Relaxed crystal structures

CuZn2AlO4 (I-42m), relaxed in r2SCAN:
{"group": "I-42m", "cell": {"a": 4.566, "c": 8.698}, "sites": [["Cu", "2a", 0, 0, 0], ["Zn", "4d", 0, 0.5, 0.25], ["Al", "2b", 0, 0, 0.5], ["O", "8i", 0.2197, 0.2197, 0.3787]]}

CuZn2AlO4 (Fmm2), no spin, relaxed in r2SCAN:
{"group": "Fmm2", "cell": {"a": 6.455, "b": 6.477, "c": 8.718}, "sites": [["Cu", "4a", 0, 0, 0], ["Zn", "8b", 0.25, 0.25, 0.2116], ["Al", "4a", 0, 0, 0.456], ["O", "8c", 0, 0.2169, 0.5791], ["O", "8d", 0.2224, 0, 0.3381]]}
